Relaxed crystal structures

Fe3Pt (I4/mmm), relaxed in r2SCAN:
{"group": "I4/mmm", "cell": {"a": 5.727, "c": 6.353}, "sites": [["Fe", "4d", 0, 0.5, 0.25], ["Fe", "8h", 0.237, 0.237, 0], ["Pt", "4e", 0, 0, 0.2756]]}

Fe3Pt (Pm-3m), relaxed in PBEsol:
{"group": "Pm-3m", "cell": {"a": 3.63}, "sites": [["Fe", "3c", 0, 0.5, 0.5], ["Pt", "1a", 0, 0, 0]]}

Fe11CoPt4 (P-4m2), relaxed in r2SCAN:
{"group": "P-4m2", "cell": {"a": 5.721, "c": 6.346}, "sites": [["Co", "1a", 0, 0, 0], ["Fe", "1b", 0.5, 0.5, 0], ["Fe", "1c", 0.5, 0.5, 0.5], ["Fe", "1d", 0, 0, 0.5], ["Pt", "2g", 0, 0.5, 0.0249], ["Pt", "2g", 0, 0.5, 0.4747], ["Fe", "8l", 0.2369, 0.2621, 0.7502]]}
